Relaxed structures: Fm-3m Cs2SnCl6(100) on I4/mmm Ca4Sb2O(001)

2 cells of Cs2SnCl6(100) on 5 of Ca4Sb2O(001), with [010] along [2-10]; the film is strained by +1.7% and +1.7% in the plane and −1.6% along its normal. The learned potential PET-MAD placed the film on the substrate, for up to three pairs of terminations. DFT then relaxed up to 6 Å on each side of the interface, with the rest of the substrate held and the rest of the film rigid, and the same atoms of each slab alone.

The interface (60 Ca, 48 Cl, 16 Cs, 15 O, 30 Sb and 8 Sn atoms), relaxed in r2SCAN+rVV10:
177
Lattice="4.679 9.358 0 -9.358 4.679 0 0 0 57.6" pbc="T T F"
Ca 0 0 6.513
Ca -4.679 4.679 6.513
Ca 0 4.679 6.513
Ca -4.679 9.357 6.513
Ca 0 9.357 6.513
Sb -2.343 2.341 6.749
Sb -7.022 7.02 6.749
Sb -2.343 7.02 6.749
Sb 2.336 7.02 6.749
Sb -2.343 11.699 6.749
Ca -4.678 2.338 9.039
Ca 0.001 2.338 9.039
Ca -7.02 4.676 9.038
O -4.679 4.677 8.982
Ca -2.341 4.676 9.038
O 0 4.677 8.982
Ca 2.338 4.676 9.038
Ca -4.678 7.017 9.039
Ca 0.001 7.017 9.039
O -4.679 9.356 8.982
Ca -2.341 9.355 9.038
O 0 9.356 8.982
Ca 2.338 9.355 9.038
O 4.679 9.356 8.982
Ca -4.678 11.696 9.039
Sb -2.34 2.34 11.306
Sb -7.018 7.019 11.306
Sb -2.339 7.019 11.306
Sb 2.34 7.019 11.306
Sb -2.34 11.697 11.306
Ca 0 0 11.728
Ca -4.679 4.679 11.728
Ca 0 4.679 11.728
Ca -4.679 9.358 11.728
Ca 0 9.358 11.728
Ca -2.34 2.34 14.482
Ca -7.018 7.019 14.482
Ca -2.339 7.019 14.482
Ca 2.34 7.019 14.482
Ca -2.34 11.697 14.482
Sb 0 0 14.904
Sb -4.679 4.679 14.904
Sb 0 4.679 14.904
Sb -4.679 9.358 14.904
Sb 0 9.358 14.904
Ca -4.679 2.339 17.168
O -2.34 2.34 17.168
Ca 0 2.34 17.168
Ca -7.018 4.679 17.168
Ca -2.34 4.679 17.168
Ca 2.339 4.679 17.168
O -7.018 7.019 17.168
Ca -4.679 7.019 17.168
O -2.339 7.019 17.168
Ca 0 7.018 17.168
O 2.34 7.019 17.168
Ca -2.34 9.358 17.168
Ca 2.339 9.358 17.168
Ca -4.679 11.697 17.168
O -2.34 11.697 17.168
Sb 0 0 19.432
Sb -4.679 4.679 19.432
Sb 0 4.679 19.432
Sb -4.679 9.358 19.432
Sb 0 9.358 19.432
Ca -2.34 2.34 19.854
Ca -7.018 7.019 19.854
Ca -2.339 7.019 19.854
Ca 2.34 7.019 19.854
Ca -2.34 11.697 19.854
Ca 0 0 22.608
Ca -4.679 4.679 22.608
Ca 0 4.679 22.608
Ca -4.679 9.358 22.608
Ca 0 9.358 22.608
Sb -2.34 2.34 23.03
Sb -7.018 7.019 23.03
Sb -2.339 7.019 23.03
Sb 2.34 7.019 23.03
Sb -2.34 11.697 23.03
O -4.688 9.344 25.235
Ca 0.001 2.34 25.278
Ca -7.011 4.662 25.302
Ca -2.349 4.694 25.299
Ca -4.683 7.034 25.326
Ca -0.005 7.052 25.3
Ca -7.008 9.36 25.276
O 0.013 9.368 25.343
Ca 2.339 9.352 25.28
Ca -4.673 11.652 25.298
Ca 0.001 11.686 25.332
O -4.681 4.678 25.417
O -0.003 4.699 25.352
Ca -2.347 9.356 25.374
O -4.675 14.014 25.358
Sb -2.279 2.365 27.554
Sb -7.073 6.996 27.553
Sb -2.342 7.046 27.643
Sb 2.344 7.005 27.572
Sb -2.35 11.661 27.653
Ca 0 4.736 27.752
Ca -4.688 13.97 27.755
Ca -4.678 4.677 27.888
Ca 0.147 9.401 27.988
Ca -4.838 9.304 28.1
Cl -5.62 8.242 30.809
Cl 1.083 10.264 30.782
Cs 0.101 2.283 31.102
Cs -2.25 9.216 31.184
Cl -2.409 3.198 33.196
Cl -6.798 5.956 33.225
Cl 3.41 9.289 33.213
Cl 1.455 4.553 33.281
Sn -5.706 8.15 33.343
Sn 1.202 10.347 33.3
Cl -3.543 7.002 33.388
Cl 0.126 8.155 33.409
Cl -4.606 10.328 33.425
Cl -0.973 11.469 33.378
Cl 1.311 10.411 35.746
Cs 0.087 2.226 35.838
Cs -4.588 4.557 35.81
Cs 2.437 6.918 35.847
Cl -5.791 8.082 35.784
Cl -1.077 5.723 35.944
Cs -2.239 9.242 35.928
Cl -3.416 12.767 35.943
Cl -2.182 3.54 38.388
Cl 1.121 4.629 38.388
Cl -6.989 5.594 38.386
Sn -1.076 5.736 38.389
Cl -3.273 6.841 38.389
Cl 0.03 7.933 38.386
Cl 3.746 9.18 38.389
Cl -4.521 10.558 38.388
Cl -1.218 11.647 38.388
Sn -3.415 12.754 38.389
Cl -1.075 5.737 40.834
Cl -3.414 12.756 40.834
Cs 0.093 2.226 40.92
Cs -4.585 4.566 40.921
Cs 2.433 6.905 40.921
Cs -2.246 9.245 40.92
Cl -5.754 8.075 41.008
Cl 1.265 10.415 41.008
Cl -2.31 3.254 43.451
Cl 1.406 4.501 43.453
Cl -6.861 5.879 43.453
Cl -3.558 6.968 43.453
Sn -5.755 8.075 43.453
Cl 0.158 8.219 43.453
Cl 3.461 9.308 43.453
Cl -4.649 10.273 43.451
Sn 1.264 10.415 43.453
Cl -0.933 11.52 43.453
Cl -5.757 8.076 45.903
Cl 1.262 10.415 45.903
Cs 0.097 2.224 46.042
Cs -4.585 4.564 45.972
Cs 2.433 6.903 45.972
Cs -2.243 9.243 46.042
Cl -1.074 5.735 46.143
Cl -3.414 12.754 46.143
Cl -2.182 3.541 48.574
Cl 1.12 4.642 48.575
Cl -6.989 5.581 48.574
Sn -1.077 5.73 48.589
Cl -3.271 6.822 48.576
Cl 0.029 7.92 48.574
Cl 3.748 9.161 48.576
Cl -4.521 10.56 48.574
Cl -1.219 11.661 48.575
Sn -3.417 12.749 48.589
Cs -4.583 4.559 50.82
Cs 2.435 6.898 50.82
Cl -1.079 5.732 51.047
Cl -3.418 12.751 51.047

The strained slab of Fm-3m Cs2SnCl6(100) alone (48 Cl, 16 Cs and 8 Sn atoms), relaxed in r2SCAN+rVV10:
72
Lattice="4.679 9.358 0 -9.358 4.679 0 0 0 33.6" pbc="T T F"
Cl -5.755 8.066 6.672
Cl 1.263 10.405 6.672
Cs 0.095 2.211 6.899
Cs -2.244 9.23 6.899
Cl -2.308 3.235 9.145
Cl 1.407 4.474 9.143
Cl -6.861 5.876 9.146
Cl -3.558 6.975 9.146
Sn -5.755 8.064 9.131
Cl 0.157 8.215 9.146
Cl 3.461 9.315 9.146
Cl -4.648 10.253 9.145
Sn 1.264 10.404 9.131
Cl -0.933 11.493 9.143
Cl -5.754 8.067 11.577
Cl 1.264 10.406 11.577
Cs 0.095 2.218 11.747
Cs -4.583 4.556 11.677
Cs 2.435 6.896 11.677
Cs -2.245 9.236 11.747
Cl -1.077 5.729 11.819
Cl -3.417 12.747 11.819
Cl -2.18 3.533 14.269
Cl 1.123 4.622 14.269
Cl -6.987 5.587 14.267
Sn -1.074 5.729 14.269
Cl -3.271 6.834 14.269
Cl 0.031 7.926 14.267
Cl 3.747 9.174 14.269
Cl -4.52 10.552 14.269
Cl -1.217 11.641 14.269
Sn -3.414 12.748 14.269
Cl -1.073 5.731 16.714
Cl -3.413 12.749 16.714
Cs 0.095 2.22 16.801
Cs -4.584 4.559 16.801
Cs 2.434 6.899 16.801
Cs -2.245 9.238 16.801
Cl -5.752 8.069 16.889
Cl 1.266 10.408 16.889
Cl -2.308 3.248 19.331
Cl 1.407 4.495 19.334
Cl -6.859 5.872 19.333
Cl -3.556 6.962 19.333
Sn -5.753 8.069 19.334
Cl 0.159 8.212 19.333
Cl 3.462 9.301 19.333
Cl -4.648 10.266 19.331
Sn 1.265 10.408 19.334
Cl -0.932 11.513 19.334
Cl -5.755 8.069 21.784
Cl 1.263 10.409 21.784
Cs 0.098 2.218 21.923
Cs -4.584 4.557 21.852
Cs 2.434 6.896 21.852
Cs -2.241 9.236 21.923
Cl -1.073 5.728 22.024
Cl -3.412 12.747 22.024
Cl -2.18 3.535 24.455
Cl 1.122 4.636 24.456
Cl -6.988 5.574 24.454
Sn -1.076 5.724 24.469
Cl -3.269 6.815 24.457
Cl 0.031 7.914 24.454
Cl 3.749 9.155 24.457
Cl -4.52 10.553 24.455
Cl -1.218 11.654 24.456
Sn -3.415 12.742 24.469
Cs -4.582 4.552 26.7
Cs 2.436 6.892 26.7
Cl -1.077 5.726 26.928
Cl -3.417 12.744 26.928
